Relaxed point defects in SrAl2O4 (P63)

Each is one defect in a periodic cell, named by the atoms that it adds and removes. Nearby atoms may have rearranged, and its site needn't be the most stable one. Unless it was free, the lattice is the bulk crystal's, which may come from another functional.

One interstitial N atom (Al36NO72Sr18, charge +3), loosely relaxed in r2SCAN:
127
Lattice="8.9048 0 -8.4006 -4.4524 7.7118 -8.4006 4.4524 7.7118 8.4006" pbc="T T T"
Al 5.467 10.148 -13.3
Sr 4.035 7.321 -12.958
O 6.14 9.204 -11.779
Al 7.366 7.812 -11.239
O 4.355 5.76 -11.145
O 2.934 8.625 -11.075
Al 3.16 10.369 -11.089
Al 7.616 2.601 -10.739
O 6.138 3.529 -10.742
Al 7.514 13.093 -10.652
Al -1.475 7.706 -10.642
O 0.07 8.532 -10.53
O 7.443 11.351 -10.482
O 1.609 6.04 -10.32
O 6.965 6.409 -10.26
Al 6.061 10.309 -10.256
Al 5.718 5.159 -10.248
Al 1.64 7.787 -10.198
O 4.489 11.06 -10.17
O 6.292 9.348 -8.819
O 5.163 5.013 -8.58
O 2.018 8.271 -8.559
Sr 0.502 10.24 -8.616
Sr 4.467 7.549 -8.419
Sr 8.736 10.263 -8.361
Sr 8.801 0.038 -8.279
Sr 8.571 5.554 -8.271
Sr 4.322 12.856 -8.243
N -1.778 9.597 -7.393
O 6.25 11.695 -7.196
Al 6.004 9.966 -7.149
O 0.051 7.089 -6.962
O 7.138 3.92 -6.857
Al 5.745 4.993 -6.91
Al 1.637 7.844 -6.898
O 4.385 9.503 -6.769
O 6.257 6.652 -6.746
O -2.884 6.669 -6.632
O 7.205 14.39 -6.634
O 2.936 6.789 -6.402
O -1.846 9.236 -6.167
O 7.361 9.297 -6.237
O 8.931 1.563 -6.113
Al -1.381 7.299 -6.062
O 1.545 9.409 -6.1
O 8.843 12.082 -6.051
Al 7.19 12.692 -6.127
Al 7.463 2.552 -5.851
O 1.497 4.244 -5.939
O 4.445 4.369 -5.929
O 2.921 11.955 -5.944
O 8.935 6.867 -5.829
Al 7.334 7.604 -5.765
Al 3.108 10.207 -5.803
Al 2.928 5.213 -5.658
O 6.15 1.445 -5.538
O 6.656 12.827 -4.458
O -1.126 7.169 -4.393
O 8.244 3.1 -4.306
Sr 8.871 10.244 -4.233
Sr 4.356 2.555 -4.11
O 6.85 7.52 -4.102
O 3.543 9.919 -4.146
Sr 0.104 10.388 -4.121
Sr 0.137 5.03 -3.967
O 2.797 5.523 -3.946
Sr 4.361 7.625 -3.924
Sr 4.165 12.879 -3.932
Sr 9.123 5.492 -3.744
Al 7.208 12.753 -2.789
O 1.744 11.395 -2.599
Al 3.073 10.237 -2.5
O 6.102 3.528 -2.402
Al 7.298 7.725 -2.429
O 7.333 11.06 -2.368
O 8.907 8.441 -2.341
O -0.085 8.608 -2.266
Al 2.925 5.294 -2.23
O 2.945 3.572 -1.85
O 11.849 8.626 -1.928
O 4.493 5.962 -1.827
O 7.43 6.081 -1.841
O 2.792 8.655 -1.808
O 4.442 11.096 -1.843
O 1.459 6.091 -1.655
O 5.972 8.595 -1.709
O 0.139 13.697 -1.653
O 1.649 1.002 -1.636
Al 6.008 5.108 -1.588
O 10.517 6.124 -1.576
O 2.997 13.806 -1.587
Al 1.289 7.837 -1.458
Al 10.328 7.864 -1.474
Al 5.971 10.326 -1.539
Al 1.605 12.745 -1.47
O -0.01 3.398 -1.387
Al 1.565 2.697 -1.32
Sr 8.788 10.397 -0.206
O 6.094 4.66 0.1
O 6.367 10.714 0.111
O 1.646 12.001 0.106
Sr 4.54 12.679 0.102
Sr 4.383 7.677 0.164
O 0.899 8.041 0.237
O 10.089 8.354 0.185
O 1.797 2.718 0.643
Al 1.482 12.605 1.735
Al 5.932 5.023 1.812
O 2.692 6.522 1.757
Al 10.253 7.773 1.817
O 4.46 9.571 1.829
Al 6.035 10.341 1.778
Al 1.411 7.72 1.889
O 5.958 6.773 1.996
O 8.84 6.859 2.282
O 4.443 4.337 2.411
O 7.323 9.347 2.407
O 2.887 11.991 2.573
Al 7.317 7.622 2.705
O 1.781 9.231 2.712
Al 3.197 10.271 2.814
Al 2.979 5.188 2.856
O 1.791 3.934 3.228
O 7.111 7.436 4.449
O 3.031 5.904 4.466
Sr 4.573 7.803 4.54
O 3.876 10.259 4.454

One interstitial N atom (Al36NO72Sr18, charge -2, atomic moments summing to 0.6 μB), loosely relaxed in r2SCAN:
127
Lattice="8.9048 0 -8.4006 -4.4524 7.7118 -8.4006 4.4524 7.7118 8.4006" pbc="T T T"
Sr 4.331 7.73 -12.38
Al 7.335 12.893 -11.015
Al 7.264 7.582 -10.857
Al 2.869 5.206 -10.805
O -0.034 8.411 -10.773
O 6.069 3.434 -10.643
O 7.459 11.174 -10.619
O 2.818 8.396 -10.47
O 5.912 8.638 -10.524
Al 3.051 10.21 -10.465
O 4.454 5.878 -10.424
O 4.582 11.204 -10.243
O 1.489 5.905 -10.014
O 7.314 6.062 -9.974
Al 1.33 7.644 -9.959
Al 6.058 10.308 -10.012
Al 5.895 5.026 -9.905
N 2.867 10.101 -8.487
Sr -4.379 7.755 -8.389
Sr 4.5 7.817 -8.376
O 0.885 7.922 -8.285
O 6.406 10.098 -8.31
Sr 4.54 12.829 -8.302
O 5.689 4.596 -8.233
Sr 8.837 5.117 -8.127
Sr -0.035 5.286 -8.143
O -2.766 6.848 -6.671
O 2.868 6.78 -6.659
O 6.147 6.816 -6.661
Al 5.882 5.08 -6.572
Al 1.4 7.748 -6.632
Al 3.014 10.235 -6.62
Al 6.106 10.196 -6.597
O 8.929 1.85 -6.497
O 7.439 14.548 -6.48
O 2.9 11.997 -6.383
O 1.599 4.19 -6.281
O 4.566 9.458 -6.281
O 6.083 11.929 -6.266
O 8.996 6.874 -6.119
O 7.362 4.283 -6.015
O 6.067 1.702 -5.946
O 0.056 6.893 -5.9
O 1.685 9.315 -5.914
O 7.409 9.316 -5.823
O 8.953 12.189 -5.752
O 4.46 4.538 -5.716
Al 2.873 5.277 -5.748
Al 7.429 7.549 -5.725
Al -1.548 7.579 -5.667
O -1.579 9.334 -5.725
Al 7.39 12.973 -5.727
Al 7.572 2.57 -5.643
Sr 4.46 12.61 -4.379
O -0.851 3.095 -4.198
O 11.119 5.337 -4.214
Sr 4.561 2.596 -4.093
O 2.48 5.746 -4.105
O -1.967 7.008 -4.069
O 7.129 7.079 -4.072
Sr 4.314 8.034 -4.095
Sr 0.27 10.324 -4.103
Sr 8.968 10.265 -4.076
O 7.011 13.333 -4.069
O 7.91 2.451 -3.937
Sr 8.672 5.009 -3.919
Sr 0.04 5.333 -3.928
O 3.696 10.46 -3.818
Al -1.311 2.604 -2.586
O 11.769 8.579 -2.604
O 0.05 13.57 -2.587
Al 2.906 15.242 -2.593
O 1.548 0.941 -2.527
Al 2.891 5.316 -2.454
Al 7.316 7.59 -2.418
O -0.06 8.353 -2.359
O 6.042 3.561 -2.29
O 2.869 3.562 -2.206
O 4.461 6.033 -2.197
O 8.88 8.384 -2.179
Al 3.15 10.312 -2.196
O 7.32 11.175 -2.175
O 5.951 8.639 -2.124
O 2.85 8.571 -2.005
O 1.617 11.161 -1.964
Al 10.485 7.797 -1.71
Al 1.606 2.457 -1.643
O 1.537 6.033 -1.574
O 10.619 6.055 -1.627
Al 1.302 12.852 -1.594
O -0.005 3.173 -1.548
Al 5.805 5.125 -1.546
O 7.29 6.075 -1.523
Al 1.377 7.782 -1.501
O 2.72 13.871 -1.505
Al 6.057 10.228 -1.39
O 4.445 10.867 -1.138
Sr 4.525 2.528 -0.232
O 10.733 8.359 -0.066
Sr 9.057 10.18 -0.121
Sr -0.032 10.366 -0.073
O 2.045 1.918 -0.023
Sr 4.486 7.729 0.007
O 0.566 12.782 0.006
O 5.261 4.887 0.102
O 1.192 8.263 0.162
O 6.677 9.86 0.206
Al 1.678 2.393 1.633
Al 10.526 7.883 1.613
Al 1.291 12.862 1.61
O 1.79 4.135 1.666
Al 5.822 5.141 1.734
O 2.713 11.853 1.702
O 6.069 6.879 1.825
O 8.985 7.068 1.828
Al 1.495 7.816 1.827
Al 6.102 10.172 1.828
O 2.943 6.81 1.898
O 4.478 9.486 1.937
Al 2.854 5.179 2.569
Al 7.483 7.564 2.602
Al 3.112 10.389 2.573
O 1.723 9.313 2.706
O 4.513 4.585 2.758
O 7.253 9.289 2.825
Sr 4.534 7.679 4.017
O 7.383 6.834 4.198

One interstitial N atom (Al36NO72Sr18, charge +2, atomic moments summing to 0.8 μB), loosely relaxed in r2SCAN:
127
Lattice="8.9048 0 -8.4006 -4.4524 7.7118 -8.4006 4.4524 7.7118 8.4006" pbc="T T T"
Sr 4.302 7.644 -12.581
O 2.416 8.683 -10.955
Al 7.209 12.823 -11.044
Al 7.274 7.529 -10.914
Al 7.541 2.585 -10.837
Al 2.762 5.259 -10.842
O 5.864 8.591 -10.821
Al 2.947 10.364 -10.811
O 4.366 5.953 -10.657
O 6.033 3.443 -10.533
O 7.269 11.158 -10.496
O 1.466 6.117 -9.973
O 7.155 6.073 -9.951
Al 5.945 10.125 -9.987
Al 5.719 5.076 -9.942
O 4.358 10.858 -9.917
Al 1.419 7.842 -9.83
O -0.524 8.351 -9.694
N -0.97 8.819 -8.476
Sr 8.817 10.243 -8.496
O 5.171 4.83 -8.296
Sr 8.866 5.158 -8.288
Sr 4.539 7.71 -8.314
O 1.826 8.446 -8.268
O 6.359 9.692 -8.349
Sr 4.436 12.864 -8.323
Sr 0.683 10.638 -7.784
Al 5.821 5.128 -6.702
O -2.792 6.874 -6.701
O 6.142 6.854 -6.68
Al 6.071 10.137 -6.683
Al 1.647 7.82 -6.622
O 8.951 1.853 -6.517
O 7.347 4.283 -6.476
O 3.042 6.786 -6.487
O 6.076 11.891 -6.483
O 7.414 14.514 -6.484
O 1.636 4.212 -6.431
O 0.131 6.956 -6.376
O 2.846 11.868 -6.443
O 9.027 6.922 -6.284
O 4.512 9.436 -6.293
O 6.113 1.662 -5.938
Al 7.469 7.63 -5.858
O -1.54 9.341 -5.85
O 7.461 9.389 -5.911
Al 7.54 2.677 -5.823
Al 2.944 5.196 -5.764
Al -1.442 7.581 -5.842
Al 7.333 12.903 -5.789
O 1.693 9.333 -5.703
O 8.95 12.24 -5.739
O 4.575 4.561 -5.6
Al 3.158 10.322 -5.642
Sr 0.057 5.219 -4.364
Sr 4.447 12.95 -4.286
O -1.605 7.028 -4.191
O 7.17 7.171 -4.205
Sr 4.451 7.585 -4.187
O -0.791 2.942 -4.057
O 7.746 2.994 -4.1
Sr 8.743 5.256 -4.089
O 2.461 5.63 -4.137
Sr 8.92 10.323 -4.074
O 6.856 13.235 -4.135
Sr 4.641 2.617 -4.045
Sr -0.061 10.248 -4.005
O 3.588 10.693 -4.004
O 1.447 0.826 -2.585
Al 2.818 5.234 -2.474
Al 7.303 7.628 -2.531
O -0.101 13.536 -2.49
Al 2.829 15.222 -2.546
O 2.815 8.521 -2.353
O 11.71 8.561 -2.441
Al 3.052 10.266 -2.404
O 2.773 3.475 -2.328
O 5.876 8.594 -2.26
O 4.412 5.9 -2.16
O 8.8 8.491 -2.22
O -0.142 8.407 -2.146
O 1.483 11.03 -2.12
O 7.209 11.245 -2.133
O 2.727 13.608 -1.966
O 10.382 6.037 -1.878
Al 1.545 2.39 -1.819
O 5.995 3.517 -1.754
O 7.36 6.038 -1.789
Al 10.33 7.783 -1.72
Al 1.235 12.714 -1.705
O 1.528 6.045 -1.604
Al 1.412 7.796 -1.586
Al 5.98 10.168 -1.499
Al 5.845 5.248 -1.423
O -0.017 2.969 -1.337
O 4.338 10.779 -1.316
O 2.192 1.645 -0.159
Sr 13.197 7.609 -0.056
Sr 4.304 7.865 -0.113
Sr 8.928 10.186 -0.095
O 10.532 8.199 -0.037
O 0.789 12.662 -0.007
O 1.576 8.348 0.09
O 6.513 9.736 0.111
Sr 4.366 12.789 0.146
O 5.628 5.555 0.303
O 1.933 4.074 1.39
Al 1.673 2.379 1.611
Al 10.464 7.826 1.663
Al 6.089 10.17 1.748
Al 1.338 12.853 1.654
Al 1.584 7.827 1.77
O 2.998 6.773 1.936
Al 5.966 5.335 2.016
O 8.944 6.986 1.964
O 4.481 9.49 1.974
O 2.823 11.946 1.978
Al 2.917 5.091 2.444
O 4.559 4.44 2.589
O 7.389 9.475 2.684
Al 3.127 10.362 2.683
O 1.764 9.262 2.772
Al 7.708 7.798 2.915
O 6.315 6.741 2.964
O 2.283 5.064 4.07
Sr 4.23 7.739 4.08
O 8.392 7.712 4.558

One interstitial P atom (Al36O72PSr18, charge -3), loosely relaxed in r2SCAN:
127
Lattice="8.9048 0 -8.4006 -4.4524 7.7118 -8.4006 4.4524 7.7118 8.4006" pbc="T T T"
P 4.457 7.721 -14.591
O 3.157 5.668 -12.155
O 6.873 7.615 -12.154
O 3.329 9.857 -12.154
Sr 4.453 7.713 -11.752
O 5.972 3.468 -10.554
O 0.018 8.518 -10.555
O 7.37 11.151 -10.553
Al 3.026 5.207 -10.476
Al 7.337 7.73 -10.475
Al 2.997 10.202 -10.474
O 1.545 6.034 -9.997
O 7.361 6.034 -9.997
O 4.454 11.07 -9.996
O 4.493 5.828 -9.706
O 2.802 8.62 -9.705
O 6.065 8.689 -9.705
Al 6.026 4.948 -9.62
Al 1.273 7.733 -9.62
Al 6.061 10.457 -9.619
O 6.382 4.366 -8.007
O 0.59 7.715 -8.007
Sr 4.453 7.712 -8.01
O 6.387 11.056 -8.006
O 1.322 4.285 -6.677
O 8.987 6.715 -6.679
O 3.05 12.138 -6.679
Al 5.837 4.887 -6.426
Al 1.314 7.927 -6.427
Al 6.207 10.323 -6.426
O 8.88 3.187 -6.278
O 4.159 4.395 -6.338
O -1.683 6.144 -6.28
O 6.001 6.653 -6.328
O 2.762 6.902 -6.329
O 7.473 9.117 -6.336
O 1.726 9.626 -6.338
O 4.595 9.582 -6.328
O 6.166 13.811 -6.284
O 6.014 1.632 -6.036
O -1.59 9.402 -6.037
O 8.938 12.106 -6.035
Al 2.654 5.17 -5.942
Al 7.555 7.425 -5.942
Al 3.15 10.542 -5.942
Al 7.493 2.436 -5.484
Al -1.637 7.719 -5.485
Al 7.5 12.979 -5.484
O 6.644 4.068 -5.123
O 0.201 7.637 -5.124
O 6.512 11.432 -5.123
O 2.359 5.146 -4.227
O 7.726 7.182 -4.227
Sr 4.453 7.712 -4.243
O 3.274 10.811 -4.227
Sr 4.581 2.701 -4.144
Sr 0.051 10.109 -4.145
Sr 8.73 10.326 -4.144
Sr 8.724 4.85 -3.97
Sr -0.161 5.445 -3.969
Sr 4.794 12.841 -3.966
Al -1.485 2.725 -2.811
Al 11.743 5.065 -2.81
Al 3.102 15.349 -2.811
O 1.636 0.908 -2.74
O 11.755 8.676 -2.74
O -0.031 13.555 -2.74
Al 2.855 5.158 -2.561
Al 7.465 7.606 -2.561
Al 3.039 10.374 -2.561
O 4.48 5.851 -2.521
O 2.829 8.62 -2.519
O 6.052 8.665 -2.52
O 0.027 3.293 -2.102
O 2.934 3.476 -2.071
O 10.496 6.09 -2.099
O 8.882 8.514 -2.07
O 1.545 11.147 -2.069
O 2.838 13.756 -2.099
Al 1.547 2.434 -1.851
O 6.007 3.446 -1.916
Al 10.479 7.836 -1.85
O -0.019 8.5 -1.917
O 7.371 11.192 -1.918
Al 1.335 12.869 -1.849
O 1.623 6.093 -1.734
O 7.272 6.07 -1.734
O 4.466 10.975 -1.736
Al 5.791 5.141 -1.573
Al 1.558 7.839 -1.573
Al 6.011 10.156 -1.574
O 1.521 1.905 -0.181
O 10.951 8.081 -0.181
O 0.887 13.157 -0.18
Sr 4.199 2.662 0.128
Sr 0.103 4.811 0.09
O 5.221 5.214 0.081
Sr 9.14 5.395 0.089
Sr 4.453 7.712 0.126
O 1.905 8.297 0.081
O 6.233 9.628 0.08
Sr 8.954 10.02 0.127
Sr 0.204 10.456 0.126
Sr 4.117 12.931 0.09
O 2.287 4.008 1.163
O 8.744 7.688 1.162
O 2.328 11.44 1.162
Al 1.442 2.373 1.55
Al 10.58 7.776 1.548
Al 1.336 12.987 1.549
Al 5.932 5.23 1.692
Al 1.563 7.673 1.693
Al 5.864 10.235 1.693
O 2.993 6.702 2.038
O 6.059 6.954 2.037
O 4.308 9.482 2.038
Al 3.017 4.969 2.407
Al 7.547 7.84 2.406
Al 2.796 10.327 2.406
O 4.699 4.473 2.677
O 1.525 9.12 2.678
O 7.136 9.544 2.677
Sr 4.453 7.712 3.895
O 2.254 4.805 3.967
O 8.07 7.26 3.966
O 3.033 11.072 3.966
Sr 4.454 7.713 7.725

One interstitial P atom (Al36O72PSr18, charge -1), loosely relaxed in r2SCAN:
127
Lattice="8.9048 0 -8.4006 -4.4524 7.7118 -8.4006 4.4524 7.7118 8.4006" pbc="T T T"
Sr 4.461 7.701 -12.636
Al 7.381 7.629 -11.042
Al 3.227 10.278 -10.989
Al 7.506 2.506 -10.925
Al 2.882 5.326 -10.941
O 2.842 8.577 -10.884
Al -1.555 7.586 -10.757
Al 7.298 13.011 -10.796
O 6.057 3.469 -10.661
O 4.509 5.951 -10.712
O 5.973 8.615 -10.692
O 7.283 11.261 -10.614
O -0.053 8.457 -10.459
O 7.395 6.051 -10.256
Al 5.917 5.131 -10.078
O 1.641 6.108 -9.985
Al 1.537 7.863 -9.965
Al 6.05 10.197 -9.933
O 4.446 10.906 -9.886
Sr 4.462 2.763 -8.511
O 5.62 4.955 -8.376
Sr 4.379 7.711 -8.412
O 1.89 8.444 -8.357
Sr 8.93 5.228 -8.338
O 6.552 9.865 -8.275
Sr 0.157 5.175 -8.19
Sr 0.017 10.024 -8.086
Sr 4.443 12.771 -8.108
O 2.73 6.43 -6.979
O -0.126 7.307 -6.911
O 8.838 1.921 -6.826
Al 1.582 7.806 -6.658
O 7.32 14.45 -6.678
Al 5.798 5.099 -6.648
O -2.978 6.874 -6.642
O 4.366 9.508 -6.556
Al 6.017 10.126 -6.626
O 5.897 6.826 -6.358
O 6.025 11.847 -6.272
O 7.272 4.284 -6.182
O 4.389 4.242 -6.017
Al -1.56 7.672 -5.987
O -1.712 9.436 -5.958
O 1.472 9.546 -6.014
O 2.883 12.015 -6.032
Al 2.883 5.128 -5.853
O 8.888 6.987 -5.946
Al 7.627 2.616 -5.774
O 1.452 4.122 -5.844
Al 7.293 12.954 -5.77
Al 3.033 10.279 -5.714
O 6.253 1.536 -5.635
Al 7.286 7.538 -5.556
O 8.911 12.287 -5.619
O 7.079 9.274 -5.519
O -1.655 7.143 -4.32
O 8.406 2.68 -4.195
Sr 8.868 5.15 -4.194
O 2.979 5.836 -4.202
P 1.776 7.219 -4.248
O 6.845 13.465 -4.16
Sr 4.52 2.438 -4.105
Sr -0.229 4.998 -4.092
Sr -0.065 10.344 -4.138
Sr 8.948 10.266 -4.144
Sr 4.413 12.783 -4.108
Sr 4.622 7.872 -4.021
O 3.58 10.228 -4.041
O 7.068 6.978 -3.907
O 2.854 3.509 -2.62
O 6.268 3.616 -2.547
Al 3.052 5.231 -2.492
Al 3.082 10.305 -2.359
O 7.336 11.278 -2.351
Al 7.346 7.587 -2.292
O 8.882 8.438 -2.262
O -0.074 8.565 -2.323
O 1.601 11.252 -2.302
O 0.011 13.679 -2.188
O 1.516 0.949 -2.138
O 11.8 8.539 -2.081
O 4.579 5.921 -2.016
O -0.007 3.357 -1.893
O 6.015 8.699 -1.941
Al 1.606 2.658 -1.715
Al 1.404 7.665 -1.749
O 4.466 11.163 -1.692
O 1.751 5.909 -1.588
O 2.816 8.767 -1.574
Al 5.983 4.998 -1.502
Al 10.319 7.819 -1.466
Al 6.037 10.41 -1.527
Al 1.374 12.799 -1.512
O 10.522 6.079 -1.414
O 2.793 13.818 -1.429
O 7.321 6.14 -1.314
Sr 0.097 10.1 -0.251
Sr 13.3 7.683 -0.06
O 2.051 2.78 -0.041
Sr 4.427 7.632 0.017
O 0.805 7.725 -0.018
O 5.642 4.472 0.134
O 0.853 12.416 0.11
O 10.203 8.445 0.157
O 6.499 10.573 0.156
Al 1.521 2.668 1.617
Al 1.312 7.786 1.637
O 4.399 9.557 1.687
Al 1.315 12.827 1.738
Al 5.829 5.013 1.789
Al 10.399 7.834 1.777
Al 6.009 10.247 1.806
O 6.012 6.763 1.85
O 2.816 6.895 1.863
O 1.475 9.484 2.071
O 2.848 12.031 2.134
O 1.452 4.329 2.182
O 8.95 6.927 2.197
Al 2.996 10.291 2.431
O 4.359 4.557 2.632
O 7.214 9.248 2.581
Al 2.793 5.342 2.678
Al 7.366 7.511 2.674
O 3.306 10.134 4.148
Sr 4.438 7.68 4.321
O 2.454 5.746 4.354
O 7.221 7.055 4.369

One interstitial P atom (Al36O72PSr18, charge +1), loosely relaxed in r2SCAN:
127
Lattice="8.9048 0 -8.4006 -4.4524 7.7118 -8.4006 4.4524 7.7118 8.4006" pbc="T T T"
Sr 4.33 7.741 -12.464
Al 7.555 2.599 -10.856
Al 2.848 5.269 -10.863
Al -1.444 7.577 -10.866
Al 7.227 7.55 -10.893
Al 3.073 10.324 -10.776
O 4.453 5.933 -10.642
O 2.809 8.595 -10.615
O 5.878 8.612 -10.599
O 7.317 11.229 -10.555
O 6.039 3.427 -10.521
O -0.114 8.501 -10.126
O 7.275 6.023 -10.013
O 1.563 6.084 -10
Al 5.798 5.069 -9.938
Al 6.025 10.214 -9.915
O 4.441 10.954 -9.88
Al 1.478 7.819 -9.793
O 5.292 4.87 -8.283
Sr 0.044 5.083 -8.34
Sr 8.897 5.192 -8.276
Sr 4.424 7.73 -8.313
O 6.55 9.875 -8.285
Sr 0.184 10.354 -8.257
Sr 4.458 12.869 -8.278
P -1.762 7.797 -8.136
O 1.759 8.186 -8.108
O 1.808 4.22 -6.794
O -2.673 7.011 -6.795
Al 5.837 5.135 -6.647
O 6.085 6.882 -6.615
Al 6.073 10.193 -6.638
O 7.362 14.535 -6.611
O 4.45 9.53 -6.476
O 8.831 1.761 -6.434
O 7.36 4.277 -6.363
O 8.991 7 -6.364
Al 1.63 7.82 -6.397
O 6.065 11.93 -6.366
O 2.849 12.017 -6.402
O 2.999 6.779 -6.052
O 6.049 1.628 -5.765
O 0.206 6.979 -5.802
Al 7.443 7.622 -5.804
O 8.982 12.333 -5.822
Al 7.349 12.985 -5.81
Al 7.477 2.629 -5.735
Al 2.924 5.05 -5.702
O 1.661 9.439 -5.71
O 7.296 9.364 -5.686
Al 3.122 10.408 -5.734
O 4.585 4.479 -5.635
Al -1.391 7.664 -5.632
O -1.69 9.395 -5.57
Sr 8.808 5.13 -4.311
Sr 4.481 12.977 -4.261
O 7.256 6.98 -4.188
Sr 4.546 7.69 -4.242
O 7.953 2.834 -4.058
O 2.361 4.732 -4.07
O -1.97 6.982 -4.139
Sr 8.943 10.369 -4.08
O 3.647 10.67 -4.088
O 6.957 13.34 -4.144
Sr 4.386 2.505 -3.993
Sr 0.027 10.357 -4.033
Sr -0.036 5.268 -3.946
Al 11.744 5.232 -2.565
O 1.581 0.94 -2.495
Al 7.349 7.565 -2.546
O 2.838 8.535 -2.461
Al 3.106 10.275 -2.479
O 0.029 13.587 -2.527
Al 2.848 5.079 -2.423
O 4.421 5.86 -2.383
O 5.957 8.617 -2.436
O 11.782 8.566 -2.437
O -0.119 8.364 -2.33
O 8.845 8.448 -2.286
O 7.267 11.246 -2.16
O 1.556 11.061 -2.129
O 2.912 13.547 -2.142
O 6.033 3.449 -1.971
O 1.516 6.044 -1.792
Al 1.393 12.783 -1.768
Al 1.444 7.798 -1.712
Al 10.366 7.877 -1.66
O 2.908 3.496 -1.641
Al 5.793 5.141 -1.552
O 7.27 6.086 -1.614
Al 6.014 10.142 -1.604
Al 1.586 2.379 -1.518
O 10.633 6.142 -1.55
O -0.002 3.1 -1.417
O 4.398 10.803 -1.412
Sr 13.058 7.596 -0.234
Sr 0.054 10.322 -0.159
O 0.887 12.757 -0.075
Sr 4.476 7.765 -0.002
O 1.543 8.306 -0.03
O 10.563 8.498 -0.025
O 6.455 9.586 -0.003
Sr 8.844 10.292 -0.03
O 5.304 5.161 0.131
O 1.95 1.639 0.177
Al 10.442 7.91 1.628
Al 6.076 10.185 1.602
Al 1.38 12.903 1.584
O 1.678 4.128 1.742
Al 1.561 7.889 1.675
Al 1.526 2.394 1.83
Al 5.818 5.231 1.805
O 8.921 7.05 1.768
O 2.948 6.819 1.882
O 4.458 9.587 1.919
O 2.86 12.046 1.9
O 6.052 6.914 2.243
Al 2.864 5.185 2.536
O 7.374 9.486 2.517
O 4.459 4.457 2.608
Al 7.554 7.754 2.616
O 1.677 9.409 2.555
Al 3.099 10.451 2.608
Sr 4.399 7.791 4.074
O 2.306 5.413 4.182
O 8.007 7.538 4.278
O 3.535 10.688 4.291

One interstitial P atom (Al36O72PSr18, charge +3), loosely relaxed in r2SCAN:
127
Lattice="8.9048 0 -8.4006 -4.4524 7.7118 -8.4006 4.4524 7.7118 8.4006" pbc="T T T"
Sr 4.328 7.708 -12.404
Al 7.258 7.558 -10.98
Al 3.121 10.296 -10.959
Al 7.534 2.629 -10.935
Al 2.856 5.347 -10.809
O 6.008 3.43 -10.602
O -0.119 8.447 -10.62
O 5.933 8.63 -10.63
O 4.458 5.972 -10.475
O 2.808 8.635 -10.539
O 7.396 11.204 -10.495
O 7.327 6.021 -10.136
O 4.457 11.083 -10.141
Al 5.865 5.061 -9.962
Al 5.991 10.258 -10
O 1.558 6.13 -9.905
Al 1.39 7.879 -9.849
P -1.666 7.573 -8.417
Sr 8.717 10.274 -8.369
O 5.594 4.703 -8.285
Sr 4.517 7.753 -8.334
O 6.278 10.011 -8.303
Sr 4.431 12.771 -8.273
Sr 8.799 5.269 -8.204
O 1.388 8.45 -8.186
Sr 0.541 5.028 -7.903
O -2.508 6.931 -7.136
O 8.849 1.771 -6.782
O 6.256 6.838 -6.746
Al 5.935 5.112 -6.635
O 2.876 6.673 -6.619
Al 6.062 10.186 -6.588
O 7.4 14.562 -6.585
Al 1.578 7.861 -6.548
O 4.509 9.429 -6.302
O 7.433 4.285 -6.189
O 6.147 11.904 -6.213
O 6.061 1.686 -6.006
O 0.181 6.903 -6.005
O -1.559 9.29 -6.01
O 2.974 11.94 -5.952
Al 7.579 2.571 -5.852
O 7.474 9.382 -5.923
O 1.688 4.136 -5.784
O 8.996 6.907 -5.837
O 4.589 4.541 -5.683
Al -1.376 7.587 -5.725
Al 7.396 7.636 -5.696
O 9.059 12.432 -5.717
Al 7.402 13.038 -5.736
Al 3.02 5.277 -5.57
O 1.755 9.263 -5.518
Al 3.188 10.259 -5.514
O 8.154 2.495 -4.209
O -0.908 3.105 -4.15
O -2 7.025 -4.245
Sr 4.628 12.713 -4.207
Sr 4.533 2.621 -4.148
O 6.856 7.274 -4.07
Sr 0.001 10.402 -4.094
Sr 8.947 10.396 -4.116
O 7.014 13.494 -4.086
O 2.892 14.45 -4.136
Sr 8.659 5.164 -3.984
Sr 0.193 5.316 -3.919
O 2.809 5.784 -3.908
Sr 4.392 7.826 -3.852
O 3.787 10.337 -3.865
O 1.551 1.175 -2.906
Al 11.654 5.115 -2.757
O 6.172 3.653 -2.551
O -0.13 13.637 -2.637
O -0.071 8.351 -2.467
O 11.728 8.59 -2.473
Al 7.266 7.714 -2.425
O 8.794 8.565 -2.345
O 7.222 11.305 -2.299
Al 2.962 5.296 -2.224
Al 3.123 10.384 -2.246
O 1.681 11.393 -2.247
O 10.4 6.075 -2.017
O 2.891 3.546 -1.945
Al 1.552 2.46 -1.757
Al 10.276 7.806 -1.828
O 2.786 8.696 -1.842
O 5.934 8.701 -1.847
O 4.505 5.924 -1.689
O 7.417 6.154 -1.658
Al 1.095 12.901 -1.663
O 1.517 6.054 -1.592
Al 6.045 5.081 -1.532
Al 1.31 7.797 -1.501
O -0.033 3.087 -1.448
Al 6.02 10.396 -1.401
O 4.417 11.114 -1.328
O 2.207 14.456 -1.292
O 1.962 1.318 -0.181
Sr 12.874 7.731 -0.233
O 10.4 8.158 -0.1
Sr 9 10.253 -0.126
O 0.557 12.719 -0.027
Sr 4.449 2.762 0.116
O 6.17 4.46 0.092
Sr 4.437 7.796 0.085
O 0.931 8.089 0.189
O 6.569 10.496 0.273
O 1.917 3.962 1.213
Al 1.569 2.287 1.49
Al 1.361 12.826 1.511
Al 10.395 7.82 1.635
O 2.845 11.957 1.699
Al 6.012 4.988 1.752
O 6.038 6.746 1.826
O 2.85 6.73 1.888
Al 1.421 7.796 1.857
O 8.984 6.866 2.011
O 4.536 9.542 1.985
Al 6.17 10.212 1.963
O 4.483 4.335 2.289
Al 2.851 5.013 2.324
Al 7.448 7.422 2.623
O 1.772 9.349 2.602
Al 3.14 10.453 2.584
O 7.358 9.165 2.682
Sr 4.32 7.765 3.95
O 2.295 4.846 3.973
Al 7.301 7.753 5.623
